Relaxed structures from a DFT study of RuCl3 adsorbed on Ru(0001)

They can include metastable forms and reference structures, such as a clean host or a free molecule. Learned potentials proposed many of the starting structures, and made any amorphous part.

A slab (Cl3Ru65), relaxed in rev-vdW-DF2 with the first 32 atoms held:
68
Lattice="10.8425 0 0 -5.4212 9.3898 0 0 0 25" pbc="T T F"
Ru 0 1.565 6
Ru 2.711 1.565 6
Ru 5.421 1.565 6
Ru 8.132 1.565 6
Ru -1.355 3.912 6
Ru 1.355 3.912 6
Ru 4.066 3.912 6
Ru 6.777 3.912 6
Ru -2.711 6.26 6
Ru 0 6.26 6
Ru 2.711 6.26 6
Ru 5.421 6.26 6
Ru -4.066 8.607 6
Ru -1.355 8.607 6
Ru 1.355 8.607 6
Ru 4.066 8.607 6
Ru 1.355 0.783 8.138
Ru 4.066 0.783 8.138
Ru 6.777 0.783 8.138
Ru 9.487 0.783 8.138
Ru 0 3.13 8.138
Ru 2.711 3.13 8.138
Ru 5.421 3.13 8.138
Ru 8.132 3.13 8.138
Ru -1.355 5.477 8.138
Ru 1.355 5.477 8.138
Ru 4.066 5.477 8.138
Ru 6.777 5.477 8.138
Ru -2.711 7.825 8.138
Ru 0 7.825 8.138
Ru 2.711 7.825 8.138
Ru 5.421 7.825 8.138
Ru -0.004 1.568 10.242
Ru 2.715 1.561 10.281
Ru 5.431 1.554 10.281
Ru 8.131 1.563 10.277
Ru -1.346 3.913 10.26
Ru 1.367 3.909 10.265
Ru 4.071 3.908 10.267
Ru 6.787 3.901 10.267
Ru -2.701 6.247 10.257
Ru 0.006 6.256 10.273
Ru 2.715 6.261 10.269
Ru 5.429 6.275 10.282
Ru -4.055 8.603 10.27
Ru -1.36 8.602 10.285
Ru 1.371 8.608 10.275
Ru 4.084 8.597 10.281
Ru 6.809 0.763 12.322
Ru 9.462 0.806 12.319
Ru 0.013 3.114 12.324
Ru 5.445 3.136 12.327
Ru 8.182 3.121 12.32
Ru 2.67 3.158 12.33
Ru 6.79 5.445 12.333
Ru -1.345 5.493 12.327
Ru 1.356 5.476 12.324
Ru 4.065 5.463 12.343
Ru 0.027 7.798 12.33
Ru 2.701 7.832 12.326
Ru 4.093 0.788 12.405
Ru 1.324 0.941 12.371
Ru -2.588 7.712 12.387
Ru 5.388 7.827 12.419
Ru -3.449 8.98 14.183
Cl 5.435 4.643 14.259
Cl 3.903 0.697 14.85
Cl 5.404 8.029 14.843

A slab (Cl3Ru65), relaxed in rev-vdW-DF2 with the first 32 atoms held:
68
Lattice="10.8425 0 0 -5.4212 9.3898 0 0 0 25" pbc="T T F"
Ru 0 1.565 6
Ru 2.711 1.565 6
Ru 5.421 1.565 6
Ru 8.132 1.565 6
Ru -1.355 3.912 6
Ru 1.355 3.912 6
Ru 4.066 3.912 6
Ru 6.777 3.912 6
Ru -2.711 6.26 6
Ru 0 6.26 6
Ru 2.711 6.26 6
Ru 5.421 6.26 6
Ru -4.066 8.607 6
Ru -1.355 8.607 6
Ru 1.355 8.607 6
Ru 4.066 8.607 6
Ru 1.355 0.783 8.138
Ru 4.066 0.783 8.138
Ru 6.777 0.783 8.138
Ru 9.487 0.783 8.138
Ru 0 3.13 8.138
Ru 2.711 3.13 8.138
Ru 5.421 3.13 8.138
Ru 8.132 3.13 8.138
Ru -1.355 5.477 8.138
Ru 1.355 5.477 8.138
Ru 4.066 5.477 8.138
Ru 6.777 5.477 8.138
Ru -2.711 7.825 8.138
Ru 0 7.825 8.138
Ru 2.711 7.825 8.138
Ru 5.421 7.825 8.138
Ru 1.38 3.917 10.24
Ru 6.781 3.911 10.242
Ru 0.019 1.551 10.258
Ru 2.719 1.555 10.282
Ru 5.426 1.563 10.282
Ru 8.129 1.57 10.258
Ru -1.359 3.915 10.261
Ru 4.071 3.903 10.282
Ru -2.704 6.255 10.283
Ru 0.007 6.258 10.276
Ru 2.715 6.257 10.291
Ru 5.429 6.259 10.277
Ru -4.057 8.603 10.282
Ru -1.349 8.603 10.262
Ru 1.358 8.603 10.277
Ru 4.077 8.59 10.251
Ru 4.08 0.769 12.334
Ru 9.496 0.802 12.318
Ru -0.007 3.102 12.285
Ru 2.724 3.144 12.321
Ru 5.43 3.143 12.33
Ru 1.382 5.479 12.327
Ru 4.089 5.46 12.336
Ru 6.759 5.473 12.329
Ru -2.704 7.83 12.333
Ru -0.014 7.831 12.331
Ru 2.711 7.786 12.329
Ru 5.426 7.786 12.323
Ru 1.373 0.781 12.394
Ru 6.769 0.767 12.364
Ru 8.115 3.128 12.4
Ru -1.337 5.499 12.38
Ru -1.479 2.609 14.378
Cl 8.132 0.532 14.461
Cl 0.812 1.393 14.663
Cl -0.97 4.873 14.709

A slab (Cl3Ru65), relaxed in rev-vdW-DF2 with the first 32 atoms held:
68
Lattice="10.8425 0 0 -5.4212 9.3898 0 0 0 25" pbc="T T F"
Ru 0 1.565 6
Ru 2.711 1.565 6
Ru 5.421 1.565 6
Ru 8.132 1.565 6
Ru -1.355 3.912 6
Ru 1.355 3.912 6
Ru 4.066 3.912 6
Ru 6.777 3.912 6
Ru -2.711 6.26 6
Ru 0 6.26 6
Ru 2.711 6.26 6
Ru 5.421 6.26 6
Ru -4.066 8.607 6
Ru -1.355 8.607 6
Ru 1.355 8.607 6
Ru 4.066 8.607 6
Ru 1.355 0.783 8.138
Ru 4.066 0.783 8.138
Ru 6.777 0.783 8.138
Ru 9.487 0.783 8.138
Ru 0 3.13 8.138
Ru 2.711 3.13 8.138
Ru 5.421 3.13 8.138
Ru 8.132 3.13 8.138
Ru -1.355 5.477 8.138
Ru 1.355 5.477 8.138
Ru 4.066 5.477 8.138
Ru 6.777 5.477 8.138
Ru -2.711 7.825 8.138
Ru 0 7.825 8.138
Ru 2.711 7.825 8.138
Ru 5.421 7.825 8.138
Ru -0.003 1.564 10.267
Ru 2.727 1.557 10.264
Ru 5.427 1.561 10.272
Ru 8.144 1.566 10.276
Ru -1.351 3.898 10.268
Ru 1.362 3.91 10.274
Ru 4.074 3.909 10.262
Ru 6.776 3.909 10.271
Ru -2.712 6.253 10.268
Ru 0.006 6.265 10.26
Ru 2.717 6.259 10.263
Ru 5.435 6.264 10.271
Ru -4.063 8.602 10.269
Ru -1.345 8.608 10.28
Ru 1.363 8.611 10.271
Ru 4.072 8.598 10.273
Ru 1.339 0.803 12.349
Ru 6.807 0.802 12.327
Ru 9.487 0.778 12.325
Ru -0.003 3.119 12.314
Ru 2.724 3.148 12.321
Ru 5.427 3.129 12.326
Ru 8.132 3.125 12.325
Ru -1.35 5.445 12.343
Ru 1.361 5.479 12.327
Ru 4.083 5.483 12.319
Ru 6.757 5.472 12.332
Ru 2.715 7.835 12.324
Ru 5.415 7.806 12.336
Ru 4.089 0.854 12.406
Ru -2.806 7.755 12.396
Ru 0.075 7.81 12.38
Ru -1.566 8.428 14.322
Cl 2.647 1.086 14.426
Cl -0.355 6.339 14.411
Cl -1.985 8.141 16.538

A slab (Cl3Ru65), relaxed in rev-vdW-DF2 with the first 32 atoms held:
68
Lattice="10.8425 0 0 -5.4212 9.3898 0 0 0 25" pbc="T T F"
Ru 0 1.565 6
Ru 2.711 1.565 6
Ru 5.421 1.565 6
Ru 8.132 1.565 6
Ru -1.355 3.912 6
Ru 1.355 3.912 6
Ru 4.066 3.912 6
Ru 6.777 3.912 6
Ru -2.711 6.26 6
Ru 0 6.26 6
Ru 2.711 6.26 6
Ru 5.421 6.26 6
Ru -4.066 8.607 6
Ru -1.355 8.607 6
Ru 1.355 8.607 6
Ru 4.066 8.607 6
Ru 1.355 0.783 8.138
Ru 4.066 0.783 8.138
Ru 6.777 0.783 8.138
Ru 9.487 0.783 8.138
Ru 0 3.13 8.138
Ru 2.711 3.13 8.138
Ru 5.421 3.13 8.138
Ru 8.132 3.13 8.138
Ru -1.355 5.477 8.138
Ru 1.355 5.477 8.138
Ru 4.066 5.477 8.138
Ru 6.777 5.477 8.138
Ru -2.711 7.825 8.138
Ru 0 7.825 8.138
Ru 2.711 7.825 8.138
Ru 5.421 7.825 8.138
Ru 8.128 1.573 10.246
Ru 5.429 6.249 10.243
Ru 0.003 1.56 10.281
Ru 2.722 1.564 10.276
Ru 5.423 1.555 10.28
Ru -1.352 3.911 10.27
Ru 1.368 3.913 10.271
Ru 4.063 3.898 10.271
Ru 6.793 3.911 10.258
Ru -2.701 6.265 10.273
Ru 0.011 6.255 10.27
Ru 2.708 6.275 10.289
Ru -4.063 8.605 10.278
Ru -1.349 8.607 10.276
Ru 1.377 8.604 10.285
Ru 4.076 8.599 10.27
Ru 4.088 0.763 12.323
Ru 6.762 0.795 12.322
Ru 2.691 3.133 12.321
Ru 5.44 3.133 12.337
Ru 8.17 3.098 12.323
Ru -0.007 3.169 12.334
Ru 4.072 5.441 12.323
Ru -1.334 5.485 12.326
Ru 1.339 5.46 12.329
Ru 6.773 5.493 12.338
Ru -2.682 7.806 12.33
Ru -0.006 7.83 12.325
Ru 1.386 0.806 12.41
Ru 9.455 0.938 12.379
Ru 2.666 7.803 12.423
Ru 5.531 7.752 12.364
Ru 4.693 8.958 14.197
Cl 5.417 4.683 14.271
Cl 2.788 7.843 14.848
Cl 1.205 0.652 14.867

A slab (Cl3Ru65), relaxed in rev-vdW-DF2 with the first 32 atoms held:
68
Lattice="10.8425 0 0 -5.4212 9.3898 0 0 0 25" pbc="T T F"
Ru 0 1.565 6
Ru 2.711 1.565 6
Ru 5.421 1.565 6
Ru 8.132 1.565 6
Ru -1.355 3.912 6
Ru 1.355 3.912 6
Ru 4.066 3.912 6
Ru 6.777 3.912 6
Ru -2.711 6.26 6
Ru 0 6.26 6
Ru 2.711 6.26 6
Ru 5.421 6.26 6
Ru -4.066 8.607 6
Ru -1.355 8.607 6
Ru 1.355 8.607 6
Ru 4.066 8.607 6
Ru 1.355 0.783 8.138
Ru 4.066 0.783 8.138
Ru 6.777 0.783 8.138
Ru 9.487 0.783 8.138
Ru 0 3.13 8.138
Ru 2.711 3.13 8.138
Ru 5.421 3.13 8.138
Ru 8.132 3.13 8.138
Ru -1.355 5.477 8.138
Ru 1.355 5.477 8.138
Ru 4.066 5.477 8.138
Ru 6.777 5.477 8.138
Ru -2.711 7.825 8.138
Ru 0 7.825 8.138
Ru 2.711 7.825 8.138
Ru 5.421 7.825 8.138
Ru -4.075 8.607 10.246
Ru 1.368 8.606 10.244
Ru 2.724 1.548 10.285
Ru 0.009 1.568 10.28
Ru 5.407 1.56 10.289
Ru 8.143 1.575 10.271
Ru -1.349 3.903 10.276
Ru 1.358 3.907 10.276
Ru 4.076 3.905 10.27
Ru 6.782 3.901 10.271
Ru 2.711 6.249 10.273
Ru -2.705 6.26 10.281
Ru 0.004 6.258 10.278
Ru 5.424 6.258 10.269
Ru -1.343 8.603 10.27
Ru 4.076 8.594 10.258
Ru 1.337 0.789 12.322
Ru 6.811 0.795 12.323
Ru 9.494 0.765 12.337
Ru 0.028 3.121 12.323
Ru 2.703 3.132 12.325
Ru 8.119 3.146 12.321
Ru 5.428 3.153 12.329
Ru 1.385 5.462 12.33
Ru 4.07 5.455 12.326
Ru 6.739 5.465 12.334
Ru 2.695 7.821 12.339
Ru 5.468 7.807 12.323
Ru 4.062 0.832 12.423
Ru -1.361 5.439 12.41
Ru -2.862 7.775 12.379
Ru 0.118 7.767 12.364
Ru -1.346 7.89 14.196
Cl 8.139 0.009 14.271
Cl 4.089 0.709 14.848
Cl -1.32 5.676 14.866
